Relaxed structures: Fd-3m ZrMo2(110) on C2/c YNbO4(010)

2 cells of ZrMo2(110) on 3 of YNbO4(010), with [1-10] along [101]; the film is strained by +3.2% and −4.5% in the plane and +0.9% along its normal. The learned potential PET-MAD placed the film on the substrate, for up to three pairs of terminations. DFT then relaxed up to 6 Å on each side of the interface, with the rest of the substrate held and the rest of the film rigid, and the same atoms of each slab alone.

The interface (40 Mo, 24 Nb, 96 O, 24 Y and 20 Zr atoms), relaxed in r2SCAN+rVV10:
204
Lattice="0.4014 5.2699 0 -15.2188 0 0 0 0 48" pbc="T T F"
O -12.427 1.097 6.696
O -7.354 1.097 6.696
O -2.281 1.097 6.696
O -9.994 4.184 6.697
O -4.921 4.184 6.697
O 0.152 4.184 6.697
Y -13.749 2.636 7.687
Y -8.677 2.636 7.687
Y -3.603 2.636 7.687
Nb -11.414 0.003 7.752
Nb -6.341 0.003 7.752
Nb -1.268 0.003 7.752
O -10.187 1.264 8.579
O -5.114 1.264 8.579
O -0.041 1.264 8.579
O -12.234 4.005 8.573
O -7.162 4.005 8.573
O -2.089 4.005 8.573
O -12.777 1.314 9.385
O -7.705 1.314 9.385
O -2.632 1.314 9.385
O -14.718 3.956 9.385
O -9.645 3.956 9.385
O -4.572 3.956 9.385
Nb -13.951 0.001 10.16
Nb -8.878 0.001 10.16
Nb -3.805 0.001 10.16
Y -11.212 2.635 10.408
Y -6.139 2.635 10.408
Y -1.066 2.635 10.408
O -10.085 0.844 11.284
O -5.012 0.844 11.284
O 0.061 0.844 11.284
O -12.342 4.426 11.282
O -7.269 4.426 11.282
O -2.196 4.426 11.282
O -12.556 1.791 12.168
O -7.483 1.791 12.168
O -2.41 1.791 12.168
O -14.944 3.479 12.168
O -9.871 3.479 12.168
O -4.798 3.479 12.168
Y -11.414 0 13.066
Y -6.341 0 13.066
Y -1.268 0 13.066
Nb -13.75 2.635 13.307
Nb -8.677 2.635 13.307
Nb -3.604 2.635 13.307
O -14.911 1.34 14.127
O -9.838 1.34 14.127
O -4.765 1.34 14.127
O -12.589 3.93 14.127
O -7.516 3.93 14.127
O -2.443 3.93 14.127
O -12.374 1.34 14.822
O -7.301 1.34 14.822
O -2.228 1.34 14.822
O -10.053 3.93 14.822
O -4.98 3.93 14.822
O 0.093 3.93 14.822
Nb -11.213 2.635 15.642
Nb -6.14 2.635 15.642
Nb -1.068 2.635 15.642
Y -13.951 0 15.883
Y -8.878 0 15.883
Y -3.805 0 15.883
O -10.019 1.791 16.782
O -4.946 1.791 16.782
O 0.127 1.791 16.782
O -12.408 3.479 16.782
O -7.335 3.479 16.782
O -2.262 3.479 16.782
O -12.608 0.844 17.631
O -7.536 0.844 17.631
O -2.463 0.844 17.631
O -9.818 4.426 17.631
O -4.745 4.426 17.631
O 0.328 4.426 17.631
Y -13.75 2.635 18.53
Y -8.677 2.635 18.53
Y -3.604 2.635 18.53
Nb -11.414 0 18.771
Nb -6.341 0 18.771
Nb -1.268 0 18.771
O -10.253 1.296 19.591
O -5.181 1.296 19.591
O -0.107 1.296 19.591
O -12.173 3.975 19.591
O -7.101 3.975 19.591
O -2.028 3.975 19.591
O -12.79 1.296 20.285
O -7.717 1.296 20.285
O -2.644 1.296 20.285
O -14.71 3.975 20.285
O -9.637 3.975 20.285
O -4.564 3.975 20.285
Nb -13.951 0 21.105
Nb -8.878 0 21.105
Nb -3.805 0 21.105
Y -11.213 2.635 21.347
Y -6.14 2.635 21.347
Y -1.068 2.635 21.347
O -15.145 0.844 22.245
O -10.072 0.844 22.245
O -4.999 0.844 22.245
O -12.355 4.426 22.245
O -7.282 4.426 22.245
O -2.209 4.426 22.245
O -2.403 1.839 23.039
O -7.522 1.764 23.053
O -9.895 3.476 23.122
O -12.582 1.77 23.18
O -4.799 3.444 23.167
O 0.201 3.419 23.271
Y -5.862 5.265 23.935
Y -1.342 0.094 23.982
Y -11.102 5.215 24.011
Nb -8.699 2.577 24.206
Nb -3.415 2.735 24.318
Nb -13.884 2.454 24.361
O -14.747 0.87 24.926
O -7.448 3.867 24.976
O -2.56 4.267 24.965
O -9.928 1.31 25.052
O -4.891 1.542 25.073
O -12.483 3.661 25.122
O -7.408 1.352 25.677
O -2.359 1.619 25.684
O -9.941 3.81 25.843
O -4.99 4.146 25.839
O -12.38 1.105 25.928
O 0.201 3.346 26.084
Nb -6.122 2.694 26.323
Nb -11.206 2.495 26.519
Y -8.407 5.23 26.631
Y -3.781 0.296 26.669
Y -13.589 4.941 26.678
O -7.166 3.583 27.63
Nb -0.838 2.675 27.686
O -0.362 0.776 27.848
O -5.042 1.982 27.79
O -12.352 3.393 27.848
O -10.217 1.455 27.897
O -2.39 3.964 27.909
Zr -3.637 2.787 29.349
Zr -1.834 0.04 29.418
Mo -6.527 1.367 29.438
Mo -14.284 1.365 29.495
Mo -13.87 3.88 29.514
Mo -6.72 4.295 29.46
Zr -11.189 2.783 29.571
Zr -9.541 0.362 29.699
Mo -4.801 0.131 30.756
Mo -0.779 2.754 30.756
Mo -12.393 0.196 30.854
Mo -8.28 2.864 30.857
Zr -0.044 0.152 32.133
Mo -2.768 1.464 32.093
Zr -13.165 2.784 32.147
Zr -5.51 2.783 32.099
Mo -2.582 4.092 32.084
Zr -7.594 0.208 32.221
Mo -10.38 1.514 32.228
Mo -10.197 4.14 32.175
Mo -12.411 0.154 33.532
Mo -4.753 0.162 33.493
Mo -8.379 2.809 33.525
Mo -0.801 2.788 33.513
Zr -9.536 0.153 34.855
Zr -1.926 0.153 34.855
Mo -14.191 1.474 34.852
Mo -6.581 1.474 34.852
Zr -11.236 2.797 34.855
Zr -3.627 2.797 34.855
Mo -13.992 4.111 34.855
Mo -6.383 4.111 34.855
Mo -12.391 0.16 36.21
Mo -4.782 0.16 36.21
Mo -8.383 2.792 36.208
Mo -0.773 2.792 36.208
Mo -10.387 1.473 37.537
Mo -2.777 1.473 37.537
Mo -10.184 4.108 37.533
Mo -2.574 4.108 37.533
Zr -7.623 0.157 37.572
Zr -0.014 0.157 37.572
Zr -13.146 2.794 37.573
Zr -5.536 2.794 37.573
Mo -12.36 0.149 38.893
Mo -4.75 0.149 38.893
Mo -8.412 2.796 38.894
Mo -0.803 2.796 38.894
Zr -9.536 0.16 40.19
Zr -1.927 0.16 40.19
Zr -11.235 2.787 40.187
Zr -3.625 2.787 40.187
Mo -14.191 1.466 40.263
Mo -6.581 1.466 40.263
Mo -13.994 4.103 40.277
Mo -6.384 4.103 40.277
Mo -12.367 0.121 41.352
Mo -4.758 0.121 41.352
Mo -8.409 2.806 41.353
Mo -0.8 2.806 41.353

The strained slab of Fd-3m ZrMo2(110) alone (40 Mo and 20 Zr atoms), relaxed in r2SCAN+rVV10:
60
Lattice="0.4014 5.2699 0 -15.2188 0 0 0 0 25.6" pbc="T T F"
Zr -9.498 0.077 6.935
Zr -1.889 0.076 6.934
Mo -14.203 1.377 6.904
Mo -6.591 1.381 6.904
Zr -11.322 2.712 6.937
Zr -3.711 2.711 6.937
Mo -14.03 4.026 6.987
Mo -6.417 4.023 6.989
Mo -12.431 0.081 8.141
Mo -4.823 0.08 8.141
Mo -8.392 2.718 8.144
Mo -0.783 2.717 8.144
Zr -7.641 0.104 9.515
Zr -0.032 0.104 9.515
Mo -10.406 1.403 9.489
Mo -2.797 1.402 9.489
Zr -13.176 2.696 9.514
Zr -5.566 2.696 9.514
Mo -10.21 4.038 9.491
Mo -2.601 4.037 9.49
Mo -12.402 0.08 10.891
Mo -4.793 0.08 10.891
Mo -8.413 2.723 10.891
Mo -0.803 2.722 10.891
Zr -9.557 0.08 12.214
Zr -1.948 0.08 12.214
Mo -14.213 1.401 12.212
Mo -6.603 1.401 12.212
Zr -11.258 2.723 12.215
Zr -3.649 2.723 12.215
Mo -14.014 4.037 12.214
Mo -6.404 4.037 12.214
Mo -12.413 0.086 13.57
Mo -4.803 0.086 13.57
Mo -8.405 2.719 13.567
Mo -0.795 2.719 13.567
Zr -7.645 0.084 14.931
Zr -0.036 0.084 14.931
Mo -10.408 1.4 14.896
Mo -2.799 1.4 14.896
Zr -13.167 2.721 14.932
Zr -5.558 2.721 14.932
Mo -10.205 4.034 14.893
Mo -2.596 4.034 14.893
Mo -12.381 0.076 16.252
Mo -4.772 0.076 16.252
Mo -8.434 2.722 16.253
Mo -0.824 2.722 16.253
Zr -9.558 0.087 17.549
Zr -1.948 0.087 17.549
Zr -11.256 2.714 17.547
Zr -3.647 2.714 17.547
Mo -14.212 1.393 17.622
Mo -6.603 1.393 17.622
Mo -14.016 4.029 17.636
Mo -6.406 4.029 17.636
Mo -12.389 0.048 18.712
Mo -4.78 0.048 18.712
Mo -8.431 2.733 18.713
Mo -0.822 2.733 18.713

The interface (40 Mo, 24 Nb, 96 O, 24 Y and 20 Zr atoms), relaxed in r2SCAN+rVV10:
204
Lattice="0.4014 5.2699 0 -15.2188 0 0 0 0 48" pbc="T T F"
O -12.427 1.097 6.592
O -7.354 1.097 6.592
O -2.281 1.097 6.592
O -9.994 4.184 6.593
O -4.921 4.184 6.593
O 0.152 4.184 6.593
Nb -11.414 0.003 7.647
Nb -6.341 0.003 7.647
Nb -1.268 0.003 7.647
Y -13.749 2.636 7.582
Y -8.677 2.636 7.582
Y -3.603 2.636 7.582
O -10.187 1.264 8.474
O -5.114 1.264 8.474
O -0.041 1.264 8.474
O -12.234 4.005 8.469
O -7.162 4.005 8.469
O -2.089 4.005 8.469
O -12.777 1.314 9.28
O -7.705 1.314 9.28
O -2.632 1.314 9.28
O -14.718 3.956 9.28
O -9.645 3.956 9.28
O -4.572 3.956 9.28
Nb -13.951 0.001 10.055
Nb -8.878 0.001 10.055
Nb -3.805 0.001 10.055
Y -11.212 2.635 10.304
Y -6.139 2.635 10.304
Y -1.066 2.635 10.304
O -10.085 0.844 11.18
O -5.012 0.844 11.18
O 0.061 0.844 11.18
O -12.342 4.426 11.177
O -7.269 4.426 11.177
O -2.196 4.426 11.177
O -12.556 1.791 12.063
O -7.483 1.791 12.063
O -2.41 1.791 12.063
O -14.944 3.479 12.063
O -9.871 3.479 12.063
O -4.798 3.479 12.063
Y -11.414 0 12.962
Y -6.341 0 12.962
Y -1.268 0 12.962
Nb -13.75 2.635 13.203
Nb -8.677 2.635 13.203
Nb -3.604 2.635 13.203
O -14.911 1.34 14.023
O -9.838 1.34 14.023
O -4.765 1.34 14.023
O -12.589 3.93 14.023
O -7.516 3.93 14.023
O -2.443 3.93 14.023
O -12.374 1.34 14.718
O -7.301 1.34 14.718
O -2.228 1.34 14.718
O -10.053 3.93 14.718
O -4.98 3.93 14.718
O 0.093 3.93 14.718
Nb -11.213 2.635 15.537
Nb -6.14 2.635 15.537
Nb -1.068 2.635 15.537
Y -13.951 0 15.779
Y -8.878 0 15.779
Y -3.805 0 15.779
O -10.019 1.791 16.677
O -4.946 1.791 16.677
O 0.127 1.791 16.677
O -12.408 3.479 16.677
O -7.335 3.479 16.677
O -2.262 3.479 16.677
O -12.608 0.844 17.527
O -7.536 0.844 17.527
O -2.463 0.844 17.527
O -9.818 4.426 17.527
O -4.745 4.426 17.527
O 0.328 4.426 17.527
Y -13.75 2.635 18.425
Y -8.677 2.635 18.425
Y -3.604 2.635 18.425
Nb -11.414 0 18.666
Nb -6.341 0 18.666
Nb -1.268 0 18.666
O -10.253 1.296 19.486
O -5.181 1.296 19.486
O -0.107 1.296 19.486
O -12.173 3.975 19.486
O -7.101 3.975 19.486
O -2.028 3.975 19.486
O -12.79 1.296 20.181
O -7.717 1.296 20.181
O -2.644 1.296 20.181
O -14.71 3.975 20.181
O -9.637 3.975 20.181
O -4.564 3.975 20.181
Nb -13.951 0 21.001
Nb -8.878 0 21.001
Nb -3.805 0 21.001
Y -11.213 2.635 21.242
Y -6.14 2.635 21.242
Y -1.068 2.635 21.242
O -15.145 0.844 22.14
O -10.072 0.844 22.14
O -4.999 0.844 22.14
O -12.355 4.426 22.14
O -7.282 4.426 22.14
O -2.209 4.426 22.14
O -12.587 1.834 22.985
O -7.469 1.795 22.972
O -2.427 1.772 23.015
O -9.86 3.448 22.976
O -4.782 3.458 23.035
O 0.249 3.473 22.965
Y -11.421 0.031 23.824
Y -6.303 0.025 23.891
Y -0.882 5.227 23.911
Nb -13.832 2.626 24.148
Nb -8.583 2.715 24.132
Nb -3.632 2.56 24.184
O -7.493 4.073 24.827
O -12.563 3.929 24.926
O -4.758 1.252 25.013
O -15.019 1.357 24.951
O -2.372 3.779 25.035
O -9.903 1.489 25.05
O -12.507 1.297 25.545
O -9.952 4.087 25.521
O -2.258 1.187 25.644
O -7.361 1.493 25.612
O 0.202 3.918 25.643
O -4.96 3.791 25.67
Nb -11.236 2.705 26.038
Nb -1.127 2.555 26.439
Y -8.756 0.009 26.54
Nb -5.994 2.532 26.72
Y -3.406 5.133 26.67
Y -13.527 5.264 26.674
O -5.685 0.773 27.53
O -14.907 1.827 27.547
O -7.362 3.5 27.586
O -12.111 3.696 27.556
O -1.533 4.051 27.831
O -9.011 1.225 28.406
Mo -10.654 2.512 28.543
Mo -2.917 2.576 28.58
Mo -5.131 1.158 29.485
Zr -0.025 2.432 29.516
Zr -7.756 2.557 29.587
Zr -1.849 5.169 29.649
Mo -4.81 3.786 29.699
Mo -12.414 3.98 29.675
Mo -12.462 1.243 29.876
Zr -9.482 5.208 29.852
Mo -2.954 2.547 31.039
Mo -14.179 5.199 30.955
Mo -6.486 5.2 31.004
Mo -10.557 2.602 31.191
Mo -1.15 1.248 32.342
Zr -5.82 2.564 32.344
Mo -0.949 3.898 32.349
Mo -8.747 1.229 32.39
Zr -13.464 2.615 32.382
Mo -8.557 3.877 32.38
Zr -11.367 5.218 32.437
Zr -3.707 5.187 32.367
Mo -2.975 2.575 33.722
Mo -14.213 5.227 33.739
Mo -6.573 5.199 33.72
Mo -10.585 2.578 33.78
Mo -12.595 1.262 35.086
Mo -4.986 1.262 35.086
Zr -7.737 2.574 35.086
Zr -0.128 2.574 35.086
Mo -12.393 3.895 35.084
Mo -4.783 3.895 35.084
Zr -9.438 5.218 35.087
Zr -1.829 5.218 35.087
Mo -10.574 2.578 36.428
Mo -2.965 2.578 36.428
Mo -14.204 5.217 36.423
Mo -6.594 5.217 36.423
Mo -8.754 1.241 37.772
Mo -1.144 1.241 37.772
Zr -13.443 2.6 37.801
Zr -5.834 2.6 37.801
Mo -8.576 3.907 37.778
Mo -0.966 3.907 37.778
Zr -11.37 5.202 37.769
Zr -3.761 5.202 37.769
Mo -10.604 2.584 39.065
Mo -2.994 2.584 39.065
Mo -14.213 5.21 39.241
Mo -6.603 5.21 39.241
Mo -12.691 1.24 40.404
Mo -5.081 1.24 40.404
Zr -7.818 2.571 40.404
Zr -0.209 2.571 40.404
Zr -9.587 5.213 40.379
Zr -1.978 5.213 40.379
Mo -12.536 3.955 40.455
Mo -4.926 3.955 40.455
Mo -10.73 2.6 41.467
Mo -3.12 2.6 41.467

The strained slab of Fd-3m ZrMo2(110) alone (40 Mo and 20 Zr atoms), relaxed in r2SCAN+rVV10:
60
Lattice="0.4014 5.2699 0 -15.2188 0 0 0 0 25.92" pbc="T T F"
Mo -10.861 2.567 6.52
Mo -3.252 2.566 6.52
Mo -12.82 1.239 7.619
Mo -5.21 1.238 7.618
Zr -7.97 2.534 7.618
Zr -0.361 2.533 7.618
Mo -12.684 3.93 7.555
Mo -5.075 3.93 7.555
Zr -9.754 5.182 7.647
Zr -2.145 5.182 7.647
Mo -14.362 5.215 8.832
Mo -6.752 5.216 8.832
Mo -10.78 2.569 8.967
Mo -3.171 2.569 8.967
Zr -13.646 2.603 10.236
Zr -6.037 2.603 10.235
Mo -8.961 1.24 10.266
Mo -1.352 1.24 10.266
Mo -8.781 3.89 10.259
Mo -1.171 3.89 10.258
Zr -11.568 5.208 10.257
Zr -3.959 5.208 10.257
Mo -10.798 2.581 11.63
Mo -3.189 2.581 11.63
Mo -14.406 5.218 11.617
Mo -6.796 5.218 11.617
Mo -12.798 1.269 12.96
Mo -5.188 1.269 12.96
Zr -7.94 2.581 12.96
Zr -0.33 2.581 12.96
Mo -12.595 3.902 12.957
Mo -4.986 3.902 12.957
Zr -9.641 5.224 12.96
Zr -2.031 5.224 12.96
Mo -10.776 2.585 14.302
Mo -3.167 2.585 14.302
Mo -14.406 5.224 14.297
Mo -6.797 5.224 14.297
Mo -8.956 1.248 15.646
Mo -1.347 1.248 15.646
Zr -11.573 5.209 15.643
Zr -3.963 5.209 15.643
Zr -13.646 2.607 15.674
Zr -6.036 2.607 15.674
Mo -8.778 3.914 15.651
Mo -1.169 3.914 15.651
Mo -10.806 2.59 16.939
Mo -3.197 2.59 16.939
Mo -14.415 5.216 17.114
Mo -6.806 5.216 17.114
Mo -12.893 1.247 18.277
Mo -5.284 1.247 18.277
Zr -8.02 2.578 18.278
Zr -0.411 2.578 18.278
Mo -12.738 3.962 18.328
Mo -5.129 3.962 18.328
Zr -9.79 5.22 18.253
Zr -2.18 5.22 18.253
Mo -10.932 2.607 19.341
Mo -3.323 2.607 19.341

The interface (40 Mo, 24 Nb, 96 O, 24 Y and 20 Zr atoms), relaxed in r2SCAN+rVV10:
204
Lattice="0.4014 5.2699 0 -15.2188 0 0 0 0 48" pbc="T T F"
O -12.427 1.097 6.712
O -7.354 1.097 6.712
O -2.281 1.097 6.712
O -9.994 4.184 6.713
O -4.921 4.184 6.713
O 0.152 4.184 6.713
Y -13.749 2.636 7.703
Y -8.677 2.636 7.703
Y -3.603 2.636 7.703
Nb -11.414 0.003 7.768
Nb -6.341 0.003 7.768
Nb -1.268 0.003 7.768
O -10.187 1.264 8.595
O -5.114 1.264 8.595
O -0.041 1.264 8.595
O -12.234 4.005 8.589
O -7.162 4.005 8.589
O -2.089 4.005 8.589
O -12.777 1.314 9.401
O -7.705 1.314 9.401
O -2.632 1.314 9.401
O -14.718 3.956 9.401
O -9.645 3.956 9.401
O -4.572 3.956 9.401
Nb -13.951 0.001 10.175
Nb -8.878 0.001 10.175
Nb -3.805 0.001 10.175
Y -11.212 2.635 10.424
Y -6.139 2.635 10.424
Y -1.066 2.635 10.424
O -10.085 0.844 11.3
O -5.012 0.844 11.3
O 0.061 0.844 11.3
O -12.342 4.426 11.298
O -7.269 4.426 11.298
O -2.196 4.426 11.298
O -12.556 1.791 12.184
O -7.483 1.791 12.184
O -2.41 1.791 12.184
O -14.944 3.479 12.184
O -9.871 3.479 12.184
O -4.798 3.479 12.184
Y -11.414 0 13.082
Y -6.341 0 13.082
Y -1.268 0 13.082
Nb -13.75 2.635 13.323
Nb -8.677 2.635 13.323
Nb -3.604 2.635 13.323
O -14.911 1.34 14.143
O -9.838 1.34 14.143
O -4.765 1.34 14.143
O -12.589 3.93 14.143
O -7.516 3.93 14.143
O -2.443 3.93 14.143
O -12.374 1.34 14.838
O -7.301 1.34 14.838
O -2.228 1.34 14.838
O -10.053 3.93 14.838
O -4.98 3.93 14.838
O 0.093 3.93 14.838
Nb -11.213 2.635 15.658
Nb -6.14 2.635 15.658
Nb -1.068 2.635 15.658
Y -13.951 0 15.899
Y -8.878 0 15.899
Y -3.805 0 15.899
O -10.019 1.791 16.797
O -4.946 1.791 16.797
O 0.127 1.791 16.797
O -12.408 3.479 16.797
O -7.335 3.479 16.797
O -2.262 3.479 16.797
O -12.608 0.844 17.647
O -7.536 0.844 17.647
O -2.463 0.844 17.647
O -9.818 4.426 17.647
O -4.745 4.426 17.647
O 0.328 4.426 17.647
Y -13.75 2.635 18.546
Y -8.677 2.635 18.546
Y -3.604 2.635 18.546
Nb -11.414 0 18.787
Nb -6.341 0 18.787
Nb -1.268 0 18.787
O -10.253 1.296 19.607
O -5.181 1.296 19.607
O -0.107 1.296 19.607
O -12.173 3.975 19.607
O -7.101 3.975 19.607
O -2.028 3.975 19.607
O -12.79 1.296 20.301
O -7.717 1.296 20.301
O -2.644 1.296 20.301
O -14.71 3.975 20.301
O -9.637 3.975 20.301
O -4.564 3.975 20.301
Nb -13.951 0 21.121
Nb -8.878 0 21.121
Nb -3.805 0 21.121
Y -11.213 2.635 21.363
Y -6.14 2.635 21.363
Y -1.068 2.635 21.363
O -15.145 0.844 22.261
O -10.072 0.844 22.261
O -4.999 0.844 22.261
O -12.355 4.426 22.261
O -7.282 4.426 22.261
O -2.209 4.426 22.261
O -12.572 1.797 23.097
O -7.482 1.793 23.122
O -2.391 1.758 23.135
O -9.875 3.511 23.107
O 0.257 3.47 23.138
O -4.787 3.491 23.152
Y -11.41 0.025 23.992
Y -6.331 0.023 24.03
Y -0.887 5.225 24.027
Nb -8.656 2.692 24.242
Nb -13.751 2.62 24.271
Nb -3.611 2.582 24.26
O -4.725 1.274 24.989
O -9.935 1.453 25.039
O -12.531 3.927 25.047
O -7.522 4.019 24.975
O -14.998 1.326 25.066
O -2.342 3.779 25.154
O -12.57 1.424 25.719
O -7.372 1.411 25.808
O 0.251 3.816 25.834
O -10.017 3.963 25.819
O -2.264 1.226 25.878
O -4.911 3.883 25.874
Nb -11.293 2.685 26.523
Nb -0.978 2.482 26.577
Y -8.986 0.136 26.703
Nb -6.145 2.665 26.668
Y -13.49 5.245 26.777
Y -3.254 5.049 26.893
O -5.035 1.325 27.479
O -7.581 3.649 27.474
O -10.68 1.182 27.578
O -0.137 1.341 27.846
O -1.701 3.675 27.84
O -12.325 3.715 27.872
Mo -11.697 2.099 29.134
Mo -0.384 4.79 29.23
Mo -4.629 1.874 29.321
Mo -7.56 4.066 29.399
Zr -14.764 1.923 30.251
Zr -12.596 4.534 30.279
Mo -9.841 3.131 30.444
Mo -2.295 3.206 30.399
Mo -9.97 0.457 30.485
Mo -2.538 0.643 30.452
Zr -4.96 4.496 30.549
Zr -7.107 1.754 30.652
Mo -0.213 4.526 31.734
Mo -11.877 1.845 31.759
Mo -4.246 1.89 31.884
Mo -7.855 4.457 31.902
Mo -13.871 0.557 33.078
Zr -1.354 1.877 33.103
Mo -13.644 3.186 33.097
Zr -10.738 4.49 33.109
Zr -3.045 4.514 33.145
Mo -6.23 0.535 33.232
Zr -9.045 1.838 33.178
Mo -6.047 3.172 33.211
Mo -11.853 1.868 34.501
Mo -4.244 1.868 34.501
Mo -7.845 4.501 34.498
Mo -0.235 4.501 34.498
Mo -10.049 0.548 35.851
Mo -2.439 0.548 35.851
Zr -14.704 1.87 35.854
Zr -7.094 1.87 35.854
Mo -9.85 3.184 35.853
Mo -2.24 3.184 35.853
Zr -12.602 4.496 35.853
Zr -4.992 4.496 35.853
Mo -11.865 1.871 37.189
Mo -4.255 1.871 37.189
Mo -7.83 4.496 37.191
Mo -0.221 4.496 37.191
Zr -9.015 1.838 38.524
Zr -1.406 1.838 38.524
Zr -10.68 4.53 38.522
Zr -3.07 4.53 38.522
Mo -13.856 0.545 38.55
Mo -6.246 0.545 38.55
Mo -13.651 3.182 38.558
Mo -6.041 3.182 38.558
Mo -11.834 1.82 39.964
Mo -4.224 1.82 39.964
Mo -7.857 4.546 39.966
Mo -0.248 4.546 39.966
Mo -9.856 3.196 40.964
Mo -2.247 3.196 40.964
Zr -14.777 1.878 41.075
Zr -7.168 1.878 41.075
Zr -12.543 4.493 41.08
Zr -4.934 4.493 41.08
Mo -10.052 0.546 41.172
Mo -2.443 0.546 41.172

The strained slab of Fd-3m ZrMo2(110) alone (40 Mo and 20 Zr atoms), relaxed in r2SCAN+rVV10:
60
Lattice="0.4014 5.2699 0 -15.2188 0 0 0 0 25.6" pbc="T T F"
Mo -11.899 1.992 6.888
Mo -4.288 1.992 6.889
Mo -7.805 4.457 6.888
Mo -0.195 4.457 6.888
Mo -9.85 3.226 7.893
Mo -2.241 3.226 7.893
Mo -10.051 0.591 7.983
Mo -2.441 0.591 7.983
Zr -14.705 1.901 8.05
Zr -7.096 1.901 8.05
Zr -12.604 4.55 8.05
Zr -4.995 4.55 8.05
Mo -11.868 1.91 9.335
Mo -4.258 1.91 9.335
Mo -7.832 4.542 9.335
Mo -0.222 4.542 9.335
Mo -13.855 0.591 10.715
Mo -6.245 0.591 10.715
Zr -9.01 1.915 10.668
Zr -1.401 1.915 10.668
Mo -13.654 3.226 10.709
Mo -6.045 3.226 10.709
Zr -10.689 4.537 10.668
Zr -3.079 4.537 10.668
Mo -11.854 1.91 12.036
Mo -4.244 1.91 12.036
Mo -7.846 4.543 12.034
Mo -0.236 4.543 12.034
Mo -10.05 0.59 13.386
Mo -2.44 0.59 13.386
Zr -14.705 1.912 13.389
Zr -7.095 1.912 13.389
Mo -9.851 3.226 13.389
Mo -2.241 3.226 13.389
Zr -12.602 4.538 13.388
Zr -4.993 4.538 13.388
Mo -11.866 1.913 14.724
Mo -4.256 1.913 14.724
Mo -7.831 4.538 14.726
Mo -0.222 4.538 14.726
Mo -13.857 0.587 16.086
Mo -6.247 0.587 16.086
Zr -9.016 1.879 16.059
Zr -1.407 1.879 16.059
Mo -13.652 3.224 16.093
Mo -6.042 3.224 16.093
Zr -10.68 4.572 16.057
Zr -3.071 4.572 16.057
Mo -11.834 1.862 17.499
Mo -4.225 1.862 17.499
Mo -7.858 4.588 17.501
Mo -0.248 4.588 17.501
Mo -9.857 3.238 18.499
Mo -2.248 3.238 18.499
Zr -14.778 1.92 18.61
Zr -7.169 1.92 18.61
Zr -12.544 4.535 18.616
Zr -4.935 4.535 18.616
Mo -10.053 0.588 18.707
Mo -2.444 0.588 18.707
